Relaxed surfaces of ZnGa11Ni18Al6 (Pm)

Miller indices refer to the conventional cell with roughly a = 8.1 Å, b = 8.6 Å, c = 6.4 Å, beta = 108.4°. A slab's termination, or an adsorbate's site, needn't be the most stable one. Unless it was free, the lattice is the bulk crystal's, which may come from another functional.

A (001) slab (12 Al, 22 Ga, 36 Ni and 2 Zn atoms), relaxed in r2SCAN with the first 36 atoms held:
72
Lattice="8.1015 0 0 0 8.6546 0 0 0 24.1549" pbc="T T F"
Ga 2.029 0 5.675
Ga 6.08 0 5.669
Ga 2.029 2.879 5.662
Ga 6.08 2.89 5.666
Ga 2.029 5.776 5.662
Ga 6.08 5.765 5.666
Ni 0.004 1.439 5.871
Ni 4.054 1.437 5.865
Ni 0.007 4.327 5.859
Ni 4.051 4.327 5.857
Ni 0.004 7.216 5.871
Ni 4.054 7.217 5.865
Al 4.071 0 7.796
Al 8.087 0 7.802
Ni 2.028 1.44 7.82
Ni 6.079 1.458 7.793
Al 0.004 2.887 7.78
Al 4.053 2.888 7.776
Ni 2.027 4.327 7.805
Ni 6.08 4.327 7.831
Al 0.004 5.768 7.78
Al 4.053 5.767 7.776
Ni 2.028 7.215 7.82
Ni 6.079 7.196 7.793
Ga 2.028 0 9.789
Zn 6.079 0 9.792
Ni 0.027 1.46 9.838
Ni 4.03 1.46 9.825
Ga 2.028 2.892 9.788
Ga 6.079 2.85 9.786
Ni 4.066 4.327 9.829
Ni 8.092 4.327 9.83
Ga 2.028 5.763 9.788
Ga 6.079 5.804 9.786
Ni 0.027 7.195 9.838
Ni 4.03 7.194 9.825
Ga 4.084 0 11.839
Ga 8.084 0 11.849
Ni 2.036 1.426 11.843
Ni 2.037 4.327 11.836
Ni 6.082 4.327 11.825
Ni 2.036 7.229 11.843
Ni 6.082 1.461 11.869
Ga 0.011 2.888 11.858
Ga 4.056 2.889 11.865
Ga 0.011 5.766 11.858
Ga 4.056 5.765 11.865
Ni 6.082 7.193 11.869
Ni 4.058 1.439 13.824
Ni 0.008 1.451 13.823
Ni 0.01 4.327 13.831
Ni 0.008 7.203 13.823
Ni 4.058 7.215 13.824
Al 2.028 0 13.904
Al 6.088 0 13.911
Al 2.034 2.888 13.867
Al 6.083 2.893 13.874
Ni 4.057 4.327 13.856
Al 2.034 5.767 13.867
Al 6.083 5.761 13.874
Ni 2.002 1.492 15.785
Ni 6.116 1.491 15.791
Ni 2.048 4.327 15.79
Ni 6.07 4.327 15.795
Ni 2.002 7.162 15.785
Ni 6.116 7.163 15.791
Zn 4.058 0 15.941
Ga 0.01 0 15.983
Ga 4.058 2.85 16.001
Ga 0.009 2.906 16.006
Ga 0.009 5.748 16.006
Ga 4.058 5.805 16.001

A (001) slab with H added as an adsorbate (12 Al, 22 Ga, 1 H, 36 Ni and 2 Zn atoms), relaxed in r2SCAN with the first 36 atoms held:
73
Lattice="8.1015 0 0 0 8.6546 0 0 0 24.1549" pbc="T T F"
Ga 2.029 0 5.675
Ga 6.08 0 5.669
Ga 2.029 2.879 5.662
Ga 6.08 2.89 5.666
Ga 2.029 5.776 5.662
Ga 6.08 5.765 5.666
Ni 0.004 1.439 5.871
Ni 4.054 1.437 5.865
Ni 0.007 4.327 5.859
Ni 4.051 4.327 5.857
Ni 0.004 7.216 5.871
Ni 4.054 7.217 5.865
Al 4.071 0 7.796
Al 8.087 0 7.802
Ni 2.028 1.44 7.82
Ni 6.079 1.458 7.793
Al 0.004 2.887 7.78
Al 4.053 2.888 7.776
Ni 2.027 4.327 7.805
Ni 6.08 4.327 7.831
Al 0.004 5.768 7.78
Al 4.053 5.767 7.776
Ni 2.028 7.215 7.82
Ni 6.079 7.196 7.793
Ga 2.028 0 9.789
Zn 6.079 0 9.792
Ni 0.027 1.46 9.838
Ni 4.03 1.46 9.825
Ga 2.028 2.892 9.788
Ga 6.079 2.85 9.786
Ni 4.066 4.327 9.829
Ni 8.092 4.327 9.83
Ga 2.028 5.763 9.788
Ga 6.079 5.804 9.786
Ni 0.027 7.195 9.838
Ni 4.03 7.194 9.825
Ga 4.094 0 11.834
Ga 8.071 0 11.848
Ni 2.032 4.327 11.82
Ni 6.079 4.327 11.847
Ni 2.031 1.412 11.85
Ni 6.084 1.495 11.863
Ga 0.012 2.886 11.868
Ga 4.05 2.886 11.87
Ga 0.012 5.769 11.868
Ga 4.05 5.768 11.87
Ni 2.031 7.243 11.85
Ni 6.084 7.16 11.863
Al 6.081 0 13.843
Ni 0.002 1.441 13.85
Ni 4.057 1.436 13.832
Ni 8.099 4.327 13.837
Ni 0.002 7.213 13.85
Ni 4.057 7.219 13.832
Al 2.042 0 13.913
Al 2.034 2.9 13.855
Al 6.083 2.876 13.918
Ni 4.073 4.327 13.857
Al 2.034 5.755 13.855
Al 6.083 5.778 13.918
Ni 6.153 1.344 15.839
Ni 2.023 1.541 15.783
Ni 2.048 4.327 15.789
Ni 6.075 4.327 15.817
Ni 2.023 7.114 15.783
Ni 6.153 7.31 15.839
Ga 0.13 0 15.97
Zn 3.987 0 15.952
Ga 0.003 2.906 16.016
Ga 4.082 2.856 15.991
Ga 0.003 5.748 16.016
Ga 4.082 5.799 15.991
H 5.717 0 16.764

A (001) slab with H added as an adsorbate (12 Al, 22 Ga, 1 H, 36 Ni and 2 Zn atoms), relaxed in r2SCAN with the first 36 atoms held:
73
Lattice="8.1015 0 0 0 8.6546 0 0 0 24.1549" pbc="T T F"
Ga 2.029 0 5.675
Ga 6.08 0 5.669
Ga 2.029 2.879 5.662
Ga 6.08 2.89 5.666
Ga 2.029 5.776 5.662
Ga 6.08 5.765 5.666
Ni 0.004 1.439 5.871
Ni 4.054 1.437 5.865
Ni 0.007 4.327 5.859
Ni 4.051 4.327 5.857
Ni 0.004 7.216 5.871
Ni 4.054 7.217 5.865
Al 4.071 0 7.796
Al 8.087 0 7.802
Ni 2.028 1.44 7.82
Ni 6.079 1.458 7.793
Al 0.004 2.887 7.78
Al 4.053 2.888 7.776
Ni 2.027 4.327 7.805
Ni 6.08 4.327 7.831
Al 0.004 5.768 7.78
Al 4.053 5.767 7.776
Ni 2.028 7.215 7.82
Ni 6.079 7.196 7.793
Ga 2.028 0 9.789
Zn 6.079 0 9.792
Ni 0.027 1.46 9.838
Ni 4.03 1.46 9.825
Ga 2.028 2.892 9.788
Ga 6.079 2.85 9.786
Ni 4.066 4.327 9.829
Ni 8.092 4.327 9.83
Ga 2.028 5.763 9.788
Ga 6.079 5.804 9.786
Ni 0.027 7.195 9.838
Ni 4.03 7.194 9.825
Ga 4.083 0.001 11.849
Ni 2.034 1.432 11.843
Ni 2.035 4.322 11.837
Ni 6.081 4.341 11.818
Ni 2.035 7.227 11.834
Ga 8.086 0.002 11.857
Ni 6.082 1.445 11.867
Ga 0.006 2.888 11.859
Ga 4.06 2.889 11.869
Ga 0.011 5.764 11.866
Ga 4.056 5.763 11.871
Ni 6.085 7.196 11.879
Ni 4.07 1.441 13.85
Ni 0.004 1.46 13.842
Al 6.082 2.899 13.834
Ni 0.004 7.203 13.828
Ni 4.07 7.211 13.827
Al 6.091 0.004 13.947
Al 2.042 2.886 13.863
Ni 0.011 4.321 13.853
Ni 4.062 4.33 13.884
Al 2.038 5.778 13.862
Al 6.087 5.755 13.892
Al 2.033 8.645 13.889
Ni 2.007 1.437 15.783
Ni 6.115 1.602 15.832
Ni 6.063 4.252 15.836
Ni 2.053 4.366 15.792
Ni 6.124 7.138 15.81
Ni 2.005 7.176 15.787
Zn 4.078 8.645 15.943
Ga 3.978 2.85 15.967
Ga 0.11 2.906 15.974
Ga 0.011 5.755 16.021
Ga 4.065 5.815 16.016
Ga 8.097 8.649 15.989
H 6.337 2.921 16.823

A (001) slab with Cl added as an adsorbate (12 Al, 1 Cl, 22 Ga, 36 Ni and 2 Zn atoms), relaxed in r2SCAN with the first 36 atoms held:
73
Lattice="8.1015 0 0 0 8.6546 0 0 0 24.1549" pbc="T T F"
Ga 2.029 0 5.675
Ga 6.08 0 5.669
Ga 2.029 2.879 5.662
Ga 6.08 2.89 5.666
Ga 2.029 5.776 5.662
Ga 6.08 5.765 5.666
Ni 0.004 1.439 5.871
Ni 4.054 1.437 5.865
Ni 0.007 4.327 5.859
Ni 4.051 4.327 5.857
Ni 0.004 7.216 5.871
Ni 4.054 7.217 5.865
Al 4.071 0 7.796
Al 8.087 0 7.802
Ni 2.028 1.44 7.82
Ni 6.079 1.458 7.793
Al 0.004 2.887 7.78
Al 4.053 2.888 7.776
Ni 2.027 4.327 7.805
Ni 6.08 4.327 7.831
Al 0.004 5.768 7.78
Al 4.053 5.767 7.776
Ni 2.028 7.215 7.82
Ni 6.079 7.196 7.793
Ga 2.028 0 9.789
Zn 6.079 0 9.792
Ni 0.027 1.46 9.838
Ni 4.03 1.46 9.825
Ga 2.028 2.892 9.788
Ga 6.079 2.85 9.786
Ni 4.066 4.327 9.829
Ni 8.092 4.327 9.83
Ga 2.028 5.763 9.788
Ga 6.079 5.804 9.786
Ni 0.027 7.195 9.838
Ni 4.03 7.194 9.825
Ni 1.999 1.403 11.837
Ni 2.005 4.327 11.798
Ni 1.999 7.251 11.837
Ga 4.061 0 11.852
Ga 8.037 0 11.863
Ni 6.05 1.477 11.878
Ga 4.021 2.87 11.87
Ga 8.077 2.885 11.86
Ni 6.037 4.327 11.859
Ga 4.021 5.785 11.87
Ga 8.077 5.77 11.86
Ni 6.05 7.178 11.878
Al 1.992 2.908 13.82
Ni 4.03 4.327 13.823
Ni 8.056 4.327 13.823
Al 1.992 5.747 13.82
Al 1.99 0 13.899
Al 6.039 0 13.896
Ni 4.011 1.43 13.869
Ni 8.056 1.468 13.86
Al 6.039 2.874 13.923
Al 6.039 5.781 13.923
Ni 4.011 7.225 13.869
Ni 8.056 7.187 13.86
Ni 1.967 1.596 15.759
Ni 1.993 4.327 15.769
Ni 6.023 4.327 15.818
Ni 1.967 7.059 15.759
Ga 0.134 0 15.893
Zn 3.849 0 15.949
Ni 6.154 1.42 15.869
Ni 6.154 7.235 15.869
Ga 4.025 2.892 15.96
Ga 8.066 2.939 16.03
Ga 8.066 5.715 16.03
Ga 4.025 5.763 15.96
Cl 5.519 0 17.674

A (001) slab with Cl added as an adsorbate (12 Al, 1 Cl, 22 Ga, 36 Ni and 2 Zn atoms), relaxed in r2SCAN with the first 36 atoms held:
73
Lattice="8.1015 0 0 0 8.6546 0 0 0 24.1549" pbc="T T F"
Ga 2.029 0 5.675
Ga 6.08 0 5.669
Ga 2.029 2.879 5.662
Ga 6.08 2.89 5.666
Ga 2.029 5.776 5.662
Ga 6.08 5.765 5.666
Ni 0.004 1.439 5.871
Ni 4.054 1.437 5.865
Ni 0.007 4.327 5.859
Ni 4.051 4.327 5.857
Ni 0.004 7.216 5.871
Ni 4.054 7.217 5.865
Al 4.071 0 7.796
Al 8.087 0 7.802
Ni 2.028 1.44 7.82
Ni 6.079 1.458 7.793
Al 0.004 2.887 7.78
Al 4.053 2.888 7.776
Ni 2.027 4.327 7.805
Ni 6.08 4.327 7.831
Al 0.004 5.768 7.78
Al 4.053 5.767 7.776
Ni 2.028 7.215 7.82
Ni 6.079 7.196 7.793
Ga 2.028 0 9.789
Zn 6.079 0 9.792
Ni 0.027 1.46 9.838
Ni 4.03 1.46 9.825
Ga 2.028 2.892 9.788
Ga 6.079 2.85 9.786
Ni 4.066 4.327 9.829
Ni 8.092 4.327 9.83
Ga 2.028 5.763 9.788
Ga 6.079 5.804 9.786
Ni 0.027 7.195 9.838
Ni 4.03 7.194 9.825
Ga 4.085 0.015 11.848
Ni 2.034 1.441 11.828
Ni 2.037 4.312 11.816
Ni 6.085 4.33 11.834
Ni 2.04 7.226 11.811
Ga 8.079 0.001 11.85
Ni 6.086 1.458 11.882
Ga 0 2.888 11.876
Ga 4.064 2.889 11.882
Ga 4.058 5.748 11.872
Ga 0.007 5.764 11.855
Ni 6.073 7.193 11.891
Al 2.007 2.889 13.84
Al 2.031 5.785 13.828
Ni 4.064 7.211 13.808
Ni 8.094 7.198 13.815
Al 6.077 0.008 13.948
Ni 8.091 1.427 13.862
Ni 4.049 1.451 13.875
Al 6.077 2.894 13.882
Ni 4.051 4.321 13.915
Ni 8.099 4.361 13.864
Al 6.073 5.752 13.906
Al 2.023 8.632 13.853
Ni 1.984 1.391 15.749
Ni 2.037 4.415 15.769
Ni 1.996 7.172 15.769
Ni 6.102 7.155 15.811
Ni 6.2 1.518 15.857
Ga 3.871 2.849 15.933
Ga 0.132 2.917 15.905
Ni 6.123 4.31 15.853
Zn 4.054 8.627 15.92
Ga 0.007 5.783 16.044
Ga 4.053 5.837 15.994
Ga 0.006 8.607 16.003
Cl 5.535 2.8 17.715

A (001) slab with Cl added as an adsorbate (12 Al, 1 Cl, 22 Ga, 36 Ni and 2 Zn atoms), relaxed in r2SCAN with the first 36 atoms held:
73
Lattice="8.1015 0 0 0 8.6546 0 0 0 24.1549" pbc="T T F"
Ga 0.006 2.905 5.647
Ga 0.006 5.749 5.647
Ga 0.007 0 5.666
Zn 4.055 0 5.715
Ga 4.055 2.85 5.654
Ga 4.055 5.805 5.654
Ni 1.999 1.49 5.87
Ni 6.113 1.49 5.864
Ni 2.045 4.327 5.864
Ni 6.067 4.327 5.859
Ni 1.999 7.165 5.87
Ni 6.113 7.165 5.864
Al 6.083 0 7.747
Al 2.027 0 7.755
Ni 0.005 1.447 7.824
Ni 4.055 1.441 7.83
Al 2.031 2.887 7.788
Al 6.08 2.893 7.781
Ni 0.007 4.327 7.815
Ni 4.053 4.327 7.795
Al 2.031 5.767 7.788
Al 6.08 5.761 7.781
Ni 0.005 7.208 7.824
Ni 4.055 7.214 7.83
Ga 4.081 0 9.813
Ga 8.08 0 9.801
Ni 2.03 1.431 9.822
Ni 6.08 1.465 9.796
Ga 0.007 2.885 9.782
Ga 4.052 2.892 9.787
Ni 2.026 4.327 9.825
Ni 6.083 4.327 9.838
Ga 0.007 5.77 9.782
Ga 4.052 5.763 9.787
Ni 2.03 7.224 9.822
Ni 6.08 7.189 9.796
Ga 2.024 0 11.84
Zn 6.082 0 11.835
Ni 0.019 1.483 11.834
Ni 4.034 1.469 11.822
Ni 4.06 4.327 11.829
Ni 8.093 4.327 11.841
Ni 0.019 7.172 11.834
Ni 4.034 7.186 11.822
Ga 2.023 2.905 11.882
Ga 6.077 2.87 11.882
Ga 2.023 5.75 11.882
Ga 6.077 5.784 11.882
Al 4.067 0 13.834
Al 8.082 0 13.816
Ni 2.019 1.412 13.826
Ni 2.019 7.243 13.826
Ni 6.078 1.434 13.852
Al 4.031 2.873 13.864
Al 8.094 2.895 13.905
Ni 1.994 4.327 13.924
Ni 6.057 4.327 13.905
Al 4.031 5.781 13.864
Al 8.094 5.759 13.905
Ni 6.078 7.221 13.852
Ni 4.054 1.39 15.79
Ni 8.1 1.378 15.756
Ni 4.052 4.327 15.76
Ni 4.054 7.264 15.79
Ni 8.1 7.276 15.756
Ni 0.088 4.327 15.891
Ga 2.026 0 16.031
Ga 6.084 0 16.047
Ga 2.068 2.827 15.968
Ga 6.032 2.843 15.957
Ga 2.068 5.828 15.968
Ga 6.032 5.812 15.957
Cl 7.189 4.327 17.93
